Relaxed point defects in Sc2MoO6 (P42/mnm)

Each is one defect in a periodic cell, named by the atoms that it adds and removes. Nearby atoms may have rearranged, and its site needn't be the most stable one. Unless it was free, the lattice is the bulk crystal's, which may come from another functional.

Sc in place of one O atom (Mo8O47Sc17, charge +4, atomic moments summing to 0.8 μB), loosely relaxed in r2SCAN:
72
Lattice="-9.5051 0 0 0 -9.5051 0 -4.7525 -4.7525 9.3078" pbc="T T T"
Mo -9.384 -9.502 0.009
O -8.061 -8.116 0.015
O -1.39 -6.137 0.031
Mo -0.036 -4.809 0.028
O -8.11 -3.495 0.053
O -1.341 -1.232 0.145
Sc -6.925 -6.953 1.314
O -0.973 -3.807 1.309
O -5.666 -8.582 1.412
O -3.908 -5.727 1.38
O -5.639 -3.905 1.399
O -8.483 -0.904 1.398
O -3.896 -0.9 1.439
Sc -2.452 -7.23 1.502
O -8.723 -5.748 1.609
Sc -7.061 -2.438 1.559
Sc -2.506 -2.364 1.579
O -10.139 -8.457 1.699
Sc -4.78 -9.51 3.045
Sc -4.784 -4.742 3.04
Sc -9.527 -9.987 3.1
Sc -9.724 -4.281 3.131
Sc -9.409 -7.095 3.192
O -6.33 -6.363 3.187
O -11.091 -6.1 3.232
O -8.108 -3.124 3.227
O -10.9 -1.803 3.199
O -6.187 -11.001 3.259
O -3.247 -8.053 3.277
O -3.297 -3.368 3.261
O -10.26 -8.461 4.434
O -8.58 -5.769 4.494
O -3.729 -10.542 4.589
O -5.797 -3.797 4.595
Mo -7.083 -11.876 4.69
Mo -2.47 -11.902 4.728
O -8.393 -10.447 4.727
O -5.71 -8.487 4.708
Mo -2.608 -7.067 4.735
O -3.905 -5.822 4.742
Mo -6.842 -7.062 4.825
O -10.59 -3.781 4.864
O -11.008 -10.907 5.991
O -11 -6.324 6.026
O -6.161 -11.058 6.098
Sc -9.484 -9.366 6.142
O -3.223 -8.157 6.065
O -7.935 -7.945 6.093
O -7.999 -3.322 6.052
O -3.336 -3.258 6.111
O -6.334 -6.005 6.243
Sc -9.426 -4.872 6.172
Sc -4.727 -9.621 6.279
Sc -4.855 -4.581 6.283
Sc -11.825 -11.876 7.708
Sc -7.173 -11.92 7.776
O -8.554 -10.361 7.833
Sc -11.886 -7.207 7.82
O -10.4 -13.397 7.854
O -13.371 -10.476 7.927
O -10.356 -8.555 7.877
O -5.608 -8.618 7.886
Sc -7.05 -7.088 7.871
O -8.607 -5.709 7.933
O -13.364 -5.64 7.896
O -5.612 -13.283 7.998
O -10.832 -10.829 9.132
Mo -9.387 -9.485 9.237
O -8.138 -12.931 9.292
O -8.105 -8.142 9.302
O -10.891 -6.133 9.295
Mo -9.568 -4.784 9.257

Mo in place of one O atom (Mo9O47Sc16, charge +2, atomic moments summing to 1.7 μB), loosely relaxed in r2SCAN:
72
Lattice="-9.5051 0 0 0 -9.5051 0 -4.7525 -4.7525 9.3078" pbc="T T T"
O -8.107 -8.104 0.001
O -1.367 -6.136 0.005
O -8.088 -3.543 0.078
O -1.388 -1.2 0.126
O -0.947 -3.762 1.3
O -8.478 -0.935 1.335
O -5.681 -8.568 1.407
Sc -7.032 -6.959 1.449
O -3.877 -5.728 1.373
O -3.917 -0.896 1.423
Sc -2.457 -7.206 1.481
O -5.581 -3.881 1.451
Sc -7.064 -2.446 1.547
Sc -2.456 -2.31 1.563
O -10.128 -8.443 1.733
O -8.77 -5.792 1.688
Sc -9.36 -10.049 3.124
Sc -4.735 -9.452 3.052
O -1.63 -5.935 3.097
Sc -4.67 -4.89 3.098
Sc -9.665 -4.32 3.1
O -6.171 -10.982 3.235
O -3.19 -8.059 3.238
O -6.243 -6.302 3.237
O -8.118 -3.054 3.221
O -10.943 -1.658 3.21
Mo -9.48 -7.161 3.256
O -3.285 -3.321 3.252
O -10.264 -8.558 4.499
O -8.7 -5.76 4.48
O -3.753 -10.518 4.597
O -5.823 -8.544 4.642
Mo -11.79 -7.073 4.609
O -5.735 -3.778 4.586
Mo -6.948 -11.885 4.692
Mo -7.078 -7.19 4.699
O -3.77 -5.792 4.733
Mo -2.506 -2.414 4.719
O -8.345 -10.465 4.789
O -10.582 -3.731 4.819
O -11.033 -10.916 6.034
O -7.963 -3.326 6.029
O -6.13 -11.028 6.098
O -3.221 -8.106 6.07
O -8.008 -7.983 6.15
O -10.924 -6.317 6.092
O -6.434 -6.006 6.089
O -3.356 -3.254 6.112
Sc -9.462 -9.513 6.201
Sc -4.662 -9.488 6.207
Sc -9.453 -4.78 6.188
Sc -4.784 -4.801 6.217
Sc -11.833 -11.808 7.746
Sc -11.936 -7.239 7.724
Sc -7.177 -11.947 7.754
Sc -7.092 -6.992 7.78
O -10.415 -13.346 7.862
O -5.606 -13.324 7.924
O -13.393 -10.425 7.895
O -8.585 -10.418 7.899
O -10.374 -8.59 7.896
O -5.63 -8.566 7.894
O -13.373 -5.684 7.922
O -8.626 -5.651 7.916
O -10.906 -10.805 9.249
Mo -14.178 -14.202 9.302
O -8.12 -12.931 9.287
Mo -4.83 -9.517 9.277
Mo -9.432 -9.427 9.285
O -8.112 -8.116 9.278
O -10.887 -6.129 9.267
Mo -9.613 -4.779 9.277

Mo in place of one O atom (Mo9O47Sc16, charge +4), loosely relaxed in r2SCAN:
72
Lattice="-9.5051 0 0 0 -9.5051 0 -4.7525 -4.7525 9.3078" pbc="T T T"
Mo -4.786 -9.508 0.015
O -8.203 -3.287 0.002
O -3.393 -3.336 -0.001
O -6.122 -1.337 0.038
O -3.497 -8.073 0.071
O -1.197 -1.321 0.159
Sc -7.079 -6.995 1.162
O -8.539 -5.582 1.349
O -3.754 -0.929 1.339
O -0.862 -8.46 1.352
O -3.929 -5.636 1.398
O -5.736 -3.868 1.405
O -0.905 -3.898 1.447
Sc -2.426 -7.015 1.549
Sc -7.247 -2.341 1.545
O -5.776 -8.706 1.647
Sc -2.328 -2.43 1.568
O -8.307 -10.023 1.775
Sc -4.633 -4.669 3.012
Sc -4.373 -9.665 3.092
Sc -9.845 -9.452 3.078
O -7.394 -7.164 3.09
Sc -9.424 -4.793 3.061
O -11.066 -10.965 3.198
O -3.076 -8.122 3.213
O -3.341 -3.22 3.195
O -6.167 -11.013 3.27
Mo -7.083 -9.182 3.251
O -10.982 -6.164 3.253
O -8.082 -3.204 3.275
O -8.323 -10.231 4.482
O -3.851 -5.841 4.491
O -5.753 -8.533 4.58
O -10.535 -3.742 4.584
O -10.384 -8.353 4.736
Mo -11.824 -7.102 4.671
O -5.819 -3.914 4.654
Mo -7.021 -2.564 4.725
Mo -11.85 -2.452 4.666
O -3.697 -10.546 4.778
O -8.505 -5.67 4.794
Mo -7.325 -7.109 4.949
O -10.9 -11.012 5.998
O -3.29 -7.975 6.045
O -3.274 -3.341 6.021
O -8.172 -3.134 6.047
O -6.228 -11.022 6.074
O -11.097 -6.096 6.075
Sc -9.441 -9.575 6.178
Sc -4.763 -9.474 6.202
O -6.131 -6.314 6.158
Sc -4.604 -4.944 6.154
O -8.092 -7.983 6.307
Sc -9.598 -4.676 6.272
Sc -11.878 -11.815 7.623
O -5.736 -13.386 7.811
Sc -7.242 -11.804 7.796
O -10.391 -8.527 7.826
Sc -11.923 -7.11 7.784
O -10.465 -13.318 7.931
O -13.348 -10.35 7.868
O -8.574 -10.319 7.878
O -5.678 -8.556 7.887
Sc -7.043 -6.99 7.915
O -13.339 -5.599 7.945
O -8.603 -5.572 7.901
O -10.827 -10.791 9.095
Mo -4.837 -14.061 9.19
O -12.926 -12.803 9.17
Mo -9.542 -9.339 9.248
O -6.119 -10.85 9.271
Mo -4.797 -9.476 9.265

Mo in place of one O atom (Mo9O47Sc16, charge +6), loosely relaxed in r2SCAN:
72
Lattice="-9.5051 0 0 0 -9.5051 0 -4.7525 -4.7525 9.3078" pbc="T T T"
O -8.178 -3.257 0.049
O -6.142 -1.293 0.012
O -3.486 -8.072 0.073
O -1.214 -1.281 0.167
O -0.859 -8.358 1.214
Sc -7.089 -7.152 1.252
O -3.796 -0.929 1.339
O -8.497 -5.577 1.365
O -3.924 -5.622 1.395
O -0.89 -3.889 1.42
O -5.72 -3.817 1.423
Sc -2.4 -6.945 1.521
Sc -7.193 -2.251 1.524
Sc -2.331 -2.439 1.568
O -5.784 -8.69 1.761
O -8.382 -9.966 1.922
Sc -10.221 -9.254 3.01
Sc -4.614 -4.648 2.986
Sc -4.343 -9.531 3.054
O -2.785 -8.256 3.138
O -7.894 -7.531 3.103
Sc -9.443 -4.736 3.072
O -11.031 -10.994 3.198
O -10.975 -6.118 3.244
O -3.291 -3.257 3.205
O -6.114 -10.944 3.32
O -8 -3.153 3.295
Mo -7.284 -9.349 3.434
O -3.853 -5.923 4.42
O -5.8 -8.485 4.475
O -8.4 -10.204 4.558
O -10.484 -3.716 4.603
O -3.682 -10.542 4.731
Mo -11.793 -7.027 4.694
O -8.441 -5.663 4.738
O -5.767 -3.971 4.659
Mo -11.879 -2.436 4.684
O -10.329 -8.271 4.778
Mo -6.975 -2.668 4.75
Mo -7.356 -7.178 4.95
O -10.918 -11.01 6.014
O -6.22 -11.007 6.009
O -3.275 -7.976 5.982
O -3.259 -3.359 6.022
O -6.134 -6.343 6.094
O -11.099 -6.064 6.084
Sc -4.571 -4.998 6.129
O -8.086 -3.185 6.071
Sc -4.736 -9.482 6.212
Sc -9.574 -4.66 6.224
Sc -9.579 -9.512 6.256
O -8.11 -7.97 6.329
O -5.735 -13.377 7.727
Sc -11.852 -11.807 7.672
Sc -7.226 -11.733 7.794
O -13.305 -10.328 7.847
Sc -11.942 -7.116 7.808
O -10.41 -13.317 7.924
O -8.624 -10.321 7.869
O -10.456 -8.546 7.866
O -5.6 -8.549 7.862
Sc -6.95 -7.058 7.915
O -13.375 -5.633 7.922
O -8.562 -5.599 7.892
Mo -4.867 -14.042 9.114
O -12.891 -12.859 9.154
O -10.845 -10.827 9.212
O -6.091 -10.813 9.237
Mo -9.453 -4.783 9.247
Mo -14.214 -9.493 9.303
Mo -9.558 -9.363 9.286
O -8.153 -8.105 9.288

Mo in place of one O atom (Mo9O47Sc16, charge +8), loosely relaxed in r2SCAN:
72
Lattice="-9.5051 0 0 0 -9.5051 0 -4.7525 -4.7525 9.3078" pbc="T T T"
O -6.108 -1.294 0.009
O -3.472 -8.121 0.062
O -1.186 -1.284 0.156
O -3.791 -0.982 1.199
O -0.815 -8.476 1.345
Sc -7.175 -7.026 1.343
O -3.829 -5.576 1.393
O -8.515 -5.535 1.39
O -5.703 -3.881 1.421
O -0.884 -3.861 1.398
Sc -7.165 -2.48 1.426
Sc -2.401 -7.009 1.544
Sc -2.268 -2.439 1.57
O -8.186 -10.028 1.867
O -5.806 -8.693 1.895
Sc -9.492 -4.702 3.003
Sc -4.582 -4.622 2.995
Sc -3.909 -9.836 3.069
Mo -6.926 -9.469 3.113
Sc -9.879 -9.366 3.116
O -1.839 -10.691 3.187
O -3.124 -8.051 3.189
O -7.935 -7.684 3.233
O -3.347 -3.119 3.22
O -5.944 -10.981 3.266
O -10.951 -6.16 3.258
O -8.001 -3.098 3.269
O -8.292 -10.115 4.452
O -3.834 -5.794 4.477
O -10.515 -3.633 4.485
O -6.055 -8.509 4.604
Mo -11.859 -7.06 4.651
O -8.465 -5.627 4.693
O -5.808 -3.917 4.674
O -10.468 -8.369 4.783
Mo -7.066 -2.652 4.8
Mo -11.927 -2.438 4.761
O -3.752 -10.577 4.915
Mo -7.426 -7.057 5.019
O -10.873 -11.027 6.001
O -6.279 -11.012 6.008
O -3.372 -7.917 6.01
O -6.193 -6.279 6.057
O -11.11 -6.085 6.064
Sc -4.561 -4.937 6.147
O -3.2 -3.369 6.098
O -8.144 -3.227 6.088
Sc -9.497 -9.556 6.202
Sc -4.828 -9.412 6.198
Sc -9.744 -4.604 6.165
O -8.191 -7.881 6.336
Sc -11.799 -11.748 7.75
Sc -11.923 -7.133 7.737
O -8.569 -5.586 7.732
O -5.715 -13.355 7.752
Sc -7.232 -11.798 7.828
O -13.338 -10.325 7.835
O -10.423 -13.313 7.911
O -8.602 -10.353 7.869
O -10.435 -8.6 7.865
O -5.687 -8.569 7.883
Sc -6.96 -7.026 7.963
O -13.343 -5.591 7.955
Mo -4.84 -14.021 9.13
Mo -9.41 -4.857 9.117
O -12.881 -12.805 9.228
Mo -4.748 -9.531 9.24
O -10.814 -10.87 9.295
O -6.068 -10.867 9.262
Mo -9.491 -9.385 9.258
O -8.14 -8.079 9.283
O -12.943 -8.049 9.262

Mo in place of one O atom (Mo9O47Sc16, charge +3, atomic moments summing to 0.8 μB), loosely relaxed in r2SCAN:
72
Lattice="-9.5051 0 0 0 -9.5051 0 -4.7525 -4.7525 9.3078" pbc="T T T"
O -1.363 -6.137 0.008
O -8.096 -3.551 0.083
O -1.378 -1.184 0.134
O -0.952 -3.763 1.297
O -8.479 -0.936 1.329
O -5.687 -8.57 1.408
Sc -7.058 -6.964 1.439
O -3.878 -5.726 1.375
O -5.581 -3.882 1.443
O -3.924 -0.902 1.415
Sc -2.448 -7.196 1.479
Sc -7.06 -2.447 1.545
Sc -2.463 -2.309 1.566
O -8.791 -5.829 1.741
O -10.096 -8.383 1.794
Sc -4.733 -9.473 3.047
Sc -9.347 -10.04 3.11
O -1.638 -5.931 3.128
Sc -4.676 -4.861 3.083
Sc -9.664 -4.324 3.08
O -10.947 -11.132 3.204
O -6.182 -10.975 3.234
O -6.275 -6.317 3.237
O -3.274 -3.33 3.247
O -8.123 -3.056 3.216
O -3.168 -8.069 3.25
Mo -9.477 -7.181 3.314
O -10.246 -8.517 4.526
O -8.706 -5.802 4.484
O -3.749 -10.527 4.586
Mo -11.855 -7.056 4.626
O -5.744 -3.78 4.568
Mo -6.965 -11.878 4.692
O -5.764 -8.537 4.659
Mo -6.995 -7.184 4.728
O -3.82 -5.802 4.733
Mo -2.486 -2.416 4.708
O -8.353 -10.471 4.784
O -10.569 -3.717 4.807
O -11.03 -10.906 6.027
O -7.967 -3.337 6.023
O -6.137 -11.037 6.099
O -3.24 -8.098 6.073
O -7.981 -7.996 6.114
O -10.951 -6.302 6.074
O -6.441 -5.992 6.098
O -3.343 -3.248 6.107
Sc -9.449 -9.517 6.214
Sc -4.64 -9.537 6.202
Sc -9.467 -4.776 6.198
Sc -4.799 -4.745 6.2
Sc -11.821 -11.803 7.735
Sc -11.916 -7.265 7.732
Sc -7.183 -11.965 7.757
Sc -7.116 -6.98 7.794
O -10.409 -13.336 7.858
O -5.607 -13.328 7.918
O -13.385 -10.431 7.907
O -8.581 -10.425 7.898
O -10.364 -8.595 7.889
O -5.637 -8.564 7.879
O -13.367 -5.693 7.896
O -8.634 -5.65 7.908
Mo -4.858 -9.498 9.246
O -12.871 -12.861 9.306
O -8.118 -12.936 9.301
O -10.906 -10.806 9.255
Mo -9.424 -9.44 9.283
O -8.109 -8.118 9.274
O -10.894 -6.124 9.258
Mo -9.624 -4.771 9.284
Mo -14.137 -4.731 9.256

Mo in place of one O atom (Mo9O47Sc16, charge +1, atomic moments summing to 0.9 μB), loosely relaxed in r2SCAN:
72
Lattice="-9.5051 0 0 0 -9.5051 0 -4.7525 -4.7525 9.3078" pbc="T T T"
Mo -9.437 -9.431 0.008
O -8.105 -8.105 0.005
O -1.369 -6.142 0.007
O -8.079 -3.552 0.077
O -1.39 -1.192 0.126
O -0.938 -3.765 1.306
O -8.478 -0.956 1.34
O -5.66 -8.572 1.402
O -3.871 -5.724 1.371
O -5.58 -3.873 1.448
O -3.912 -0.902 1.432
Sc -2.438 -7.194 1.492
Sc -7 -6.985 1.494
Sc -7.067 -2.441 1.55
Sc -2.438 -2.316 1.554
O -10.113 -8.445 1.718
O -8.782 -5.815 1.676
Sc -9.351 -10.008 3.112
Sc -4.76 -9.441 3.065
O -1.638 -5.949 3.114
Sc -4.689 -4.884 3.096
Sc -9.689 -4.324 3.111
O -10.944 -11.143 3.213
O -6.178 -10.986 3.233
O -3.184 -8.064 3.243
O -6.208 -6.27 3.227
O -8.094 -3.106 3.224
Mo -9.406 -7.156 3.262
O -3.275 -3.317 3.25
O -10.285 -8.537 4.477
O -8.696 -5.736 4.482
O -3.762 -10.505 4.608
O -5.848 -8.569 4.631
Mo -7.187 -7.243 4.615
Mo -11.818 -7.054 4.611
O -5.728 -3.765 4.595
Mo -6.961 -11.894 4.69
Mo -2.516 -11.899 4.719
O -3.758 -5.781 4.734
O -8.367 -10.486 4.785
O -10.573 -3.716 4.823
O -11.037 -10.908 6.045
O -7.964 -3.333 6.039
O -6.143 -11.024 6.097
O -3.232 -8.092 6.07
O -10.924 -6.31 6.09
O -6.377 -6.064 6.081
O -3.352 -3.256 6.103
Sc -9.47 -9.496 6.192
Sc -4.708 -9.456 6.2
O -8.038 -7.975 6.171
Sc -9.463 -4.769 6.197
Sc -4.812 -4.825 6.233
Sc -11.943 -7.22 7.727
Sc -7.057 -6.995 7.74
Sc -7.171 -11.941 7.756
Sc -11.833 -11.816 7.756
O -10.41 -13.349 7.87
O -5.61 -13.316 7.909
O -13.4 -10.429 7.881
O -8.589 -10.416 7.889
O -10.381 -8.585 7.893
O -5.63 -8.577 7.913
O -13.371 -5.687 7.923
O -8.609 -5.645 7.912
O -8.108 -12.931 9.297
O -10.906 -10.802 9.252
Mo -4.801 -9.541 9.288
Mo -9.433 -9.427 9.279
O -8.115 -8.118 9.276
O -10.872 -6.134 9.269
Mo -9.582 -4.794 9.28

Mo in place of one O atom (Mo9O47Sc16, charge +5, atomic moments summing to 0.9 μB), loosely relaxed in r2SCAN:
72
Lattice="-9.5051 0 0 0 -9.5051 0 -4.7525 -4.7525 9.3078" pbc="T T T"
O -6.117 -1.307 0.04
O -3.502 -8.064 0.071
O -1.185 -1.319 0.144
O -0.891 -8.455 1.301
Sc -7.083 -7.061 1.268
O -8.472 -5.526 1.348
O -3.761 -0.918 1.31
O -3.907 -5.61 1.41
O -5.73 -3.855 1.408
O -0.892 -3.895 1.44
Sc -2.421 -6.992 1.547
Sc -7.224 -2.332 1.53
Sc -2.3 -2.416 1.564
O -5.783 -8.684 1.745
O -8.333 -10.031 1.803
Sc -4.612 -4.622 3.004
Sc -4.318 -9.659 3.072
Sc -9.939 -9.362 3.061
O -7.942 -7.432 3.091
Sc -9.414 -4.803 3.068
O -11.08 -10.925 3.21
O -3.002 -8.145 3.199
O -10.957 -6.167 3.249
O -3.323 -3.189 3.194
O -6.106 -11.028 3.286
Mo -7.128 -9.277 3.286
O -8.059 -3.174 3.285
O -8.355 -10.219 4.494
O -5.776 -8.471 4.506
O -3.832 -5.835 4.465
O -10.521 -3.727 4.567
Mo -11.83 -7.073 4.677
O -5.811 -3.924 4.66
Mo -7.028 -2.602 4.731
Mo -11.866 -2.452 4.693
O -3.693 -10.533 4.786
O -10.401 -8.354 4.778
O -8.432 -5.631 4.77
Mo -7.37 -7.202 4.93
O -10.902 -11.032 6.02
O -6.233 -10.999 6.029
O -3.307 -7.943 6.033
O -3.268 -3.345 6.03
O -6.154 -6.323 6.095
O -11.072 -6.092 6.069
Sc -4.62 -4.966 6.144
O -8.141 -3.136 6.072
Sc -9.496 -9.585 6.199
Sc -4.751 -9.467 6.205
Sc -9.577 -4.675 6.215
O -8.124 -7.974 6.309
Sc -11.869 -11.796 7.679
O -5.718 -13.376 7.797
Sc -7.207 -11.769 7.8
O -10.422 -8.557 7.84
Sc -11.914 -7.104 7.78
O -10.439 -13.331 7.921
O -13.335 -10.334 7.85
O -8.583 -10.326 7.881
O -5.652 -8.56 7.878
Sc -6.971 -7.015 7.898
O -13.335 -5.593 7.931
O -8.572 -5.58 7.882
Mo -4.822 -14.059 9.174
O -12.901 -12.808 9.209
O -10.825 -10.829 9.182
Mo -9.486 -4.776 9.247
O -6.084 -10.842 9.275
Mo -4.754 -9.478 9.289
Mo -9.533 -9.349 9.259
O -8.147 -8.083 9.292
O -12.946 -8.009 9.302

Mo in place of one O atom (Mo9O47Sc16, charge +7, atomic moments summing to 0.9 μB), loosely relaxed in r2SCAN:
72
Lattice="-9.5051 0 0 0 -9.5051 0 -4.7525 -4.7525 9.3078" pbc="T T T"
O -8.17 -3.297 0.01
O -3.394 -3.335 0
O -6.118 -1.323 0.015
O -3.484 -8.096 0.075
O -1.216 -1.269 0.164
O -0.836 -8.366 1.241
Sc -7.083 -7.081 1.287
O -8.52 -5.567 1.386
O -3.902 -5.63 1.393
O -5.709 -3.871 1.429
O -0.907 -3.876 1.395
O -3.808 -0.906 1.357
Sc -2.395 -6.963 1.52
Sc -7.152 -2.398 1.489
Sc -2.32 -2.412 1.588
O -8.382 -10.026 1.842
O -5.856 -8.704 1.82
Sc -4.584 -4.64 2.986
Sc -4.345 -9.503 3.07
Sc -10.234 -9.206 3.065
Sc -9.501 -4.687 3.05
O -11.012 -10.965 3.217
Mo -7.26 -9.431 3.218
O -2.777 -8.257 3.151
O -7.88 -7.568 3.159
O -3.28 -3.233 3.217
O -6.1 -10.968 3.268
O -10.984 -6.12 3.254
O -8.011 -3.149 3.293
O -3.87 -5.915 4.434
O -8.383 -10.12 4.493
O -5.916 -8.503 4.509
O -10.496 -3.702 4.602
Mo -11.882 -11.895 4.686
O -3.696 -10.525 4.733
Mo -11.813 -7.007 4.709
O -8.445 -5.673 4.731
O -5.765 -3.96 4.659
O -10.35 -8.249 4.833
Mo -6.984 -2.671 4.751
Mo -7.34 -7.097 5.003
O -10.91 -11.003 6.027
O -6.246 -11.012 5.99
O -3.31 -7.975 5.974
O -3.246 -3.331 6.036
O -6.146 -6.288 6.082
O -11.128 -6.043 6.098
Sc -4.52 -4.939 6.144
O -8.093 -3.209 6.063
Sc -9.539 -9.531 6.234
Sc -4.784 -9.472 6.201
Sc -9.636 -4.621 6.217
O -8.088 -7.956 6.327
O -5.695 -13.369 7.735
Sc -11.852 -11.809 7.693
Sc -7.225 -11.795 7.803
O -13.332 -10.342 7.838
Sc -11.944 -7.149 7.785
O -10.412 -13.327 7.939
O -8.59 -10.331 7.873
O -10.421 -8.553 7.86
O -5.612 -8.549 7.858
O -13.353 -5.627 7.934
O -8.557 -5.606 7.853
Sc -6.944 -7.075 7.951
Mo -4.84 -14.044 9.135
O -12.868 -12.845 9.207
O -10.832 -10.827 9.209
O -6.093 -10.835 9.229
Mo -9.435 -4.839 9.214
Mo -14.228 -9.529 9.288
Mo -9.518 -9.386 9.258

Mo in place of one Sc atom (Mo9O48Sc15, charge +3), loosely relaxed in r2SCAN:
72
Lattice="-9.5051 0 0 0 -9.5051 0 -4.7525 -4.7525 9.3078" pbc="T T T"
O -1.371 -6.137 0.002
Mo -4.762 -4.76 0.008
O -3.397 -3.396 0.036
O -6.14 -1.368 0.004
O -1.352 -1.341 0.025
O -8.183 -8.172 0.058
O -5.655 -8.598 1.409
O -8.599 -5.651 1.41
O -3.86 -5.672 1.408
O -5.675 -3.858 1.41
O -0.906 -3.854 1.412
O -3.856 -0.903 1.413
Sc -2.368 -7.173 1.528
Sc -7.101 -7.098 1.523
Sc -7.174 -2.366 1.529
O -0.887 -8.667 1.603
Sc -2.369 -2.365 1.562
O -8.671 -0.888 1.607
Sc -4.741 -4.738 3.024
Sc -4.773 -9.511 3.082
O -8.108 -8.116 3.13
Sc -9.522 -4.762 3.082
O -6.231 -11.009 3.249
O -10.933 -10.935 3.235
Mo -9.379 -9.399 3.17
O -11.014 -6.227 3.247
O -6.245 -6.243 3.238
O -3.274 -3.272 3.237
O -3.299 -8.019 3.255
O -8.024 -3.292 3.259
O -8.584 -10.424 4.439
O -10.425 -8.584 4.422
Mo -11.842 -11.838 4.622
O -3.739 -10.524 4.638
O -5.792 -8.457 4.635
Mo -2.518 -7.008 4.627
O -8.461 -5.794 4.625
O -10.527 -3.737 4.648
Mo -7.006 -2.518 4.628
O -3.797 -5.724 4.674
O -5.721 -3.798 4.678
Mo -7.013 -7.008 4.785
O -6.299 -10.952 6.016
O -3.229 -8.07 6.021
O -8.02 -8.016 6.036
O -10.949 -6.303 6.015
O -8.065 -3.234 6.022
O -10.961 -10.955 6.061
O -6.184 -6.18 6.146
O -3.261 -3.26 6.09
Sc -9.51 -9.484 6.225
Sc -4.754 -9.527 6.203
Sc -9.528 -4.752 6.203
Sc -4.656 -4.664 6.278
Sc -11.868 -11.869 7.736
Sc -7.19 -11.834 7.757
Sc -11.845 -7.178 7.76
Sc -7.18 -7.183 7.825
O -10.426 -13.37 7.875
O -5.661 -13.336 7.932
O -13.372 -10.422 7.874
O -8.608 -10.37 7.851
O -10.384 -8.595 7.863
O -5.659 -8.602 7.874
O -13.344 -5.653 7.949
O -8.607 -5.659 7.875
O -8.136 -12.897 9.291
O -10.862 -10.862 9.285
Mo -4.764 -9.514 9.302
O -12.901 -8.134 9.293
Mo -9.515 -4.766 9.303
Mo -4.771 -4.744 9.273

Mo in place of one Sc atom (Mo9O48Sc15, charge +2, atomic moments summing to 1 μB), loosely relaxed in r2SCAN:
72
Lattice="-9.5051 0 0 0 -9.5051 0 -4.7525 -4.7525 9.3078" pbc="T T T"
O -1.363 -6.139 0.01
O -3.386 -3.392 0.041
O -6.143 -1.356 0.007
O -1.355 -1.354 0.014
O -8.177 -8.172 0.059
O -5.652 -8.597 1.414
O -8.595 -5.651 1.412
O -3.86 -5.67 1.412
O -5.676 -3.852 1.403
O -0.904 -3.855 1.416
O -3.856 -0.904 1.416
Sc -2.357 -7.182 1.53
Sc -7.109 -7.111 1.52
Sc -7.182 -2.356 1.531
Sc -2.35 -2.349 1.56
O -0.891 -8.679 1.66
O -8.681 -0.888 1.664
Sc -4.75 -4.722 3.02
Sc -4.771 -9.514 3.084
Sc -9.517 -4.76 3.083
O -6.242 -10.994 3.243
Mo -9.384 -9.39 3.177
O -8.095 -8.104 3.161
O -3.296 -8.025 3.248
O -11 -6.236 3.242
O -6.249 -6.244 3.236
O -8.028 -3.294 3.242
O -3.271 -3.265 3.231
O -10.928 -10.934 3.258
O -8.576 -10.435 4.473
O -10.428 -8.582 4.467
Mo -11.846 -11.842 4.627
O -3.742 -10.521 4.636
O -5.785 -8.462 4.638
Mo -2.512 -7.015 4.621
O -8.463 -5.786 4.629
O -3.789 -5.73 4.647
O -10.524 -3.743 4.645
Mo -7.033 -2.495 4.629
O -5.747 -3.783 4.652
Mo -7.02 -7.017 4.779
O -6.284 -10.955 6.017
O -3.232 -8.071 6.015
O -8.021 -8.019 6.045
O -10.947 -6.297 6.009
O -8.077 -3.229 6.017
O -10.965 -10.962 6.073
O -6.191 -6.19 6.131
O -3.254 -3.252 6.076
Sc -9.516 -9.481 6.23
Sc -4.749 -9.529 6.201
Sc -9.53 -4.753 6.201
Sc -4.676 -4.663 6.291
Sc -11.881 -11.886 7.744
Sc -11.882 -7.139 7.748
O -5.678 -13.326 7.848
Sc -7.142 -11.871 7.752
Sc -7.17 -7.175 7.826
O -13.332 -5.666 7.842
O -10.419 -13.366 7.873
O -13.365 -10.417 7.877
O -8.598 -10.376 7.861
O -10.392 -8.587 7.878
O -5.664 -8.615 7.873
O -8.614 -5.663 7.873
O -8.135 -12.903 9.297
O -10.861 -10.869 9.288
Mo -9.508 -9.518 9.301
Mo -4.76 -9.512 9.304
O -12.911 -8.131 9.296
Mo -9.512 -4.765 9.302
Mo -4.761 -4.756 9.287
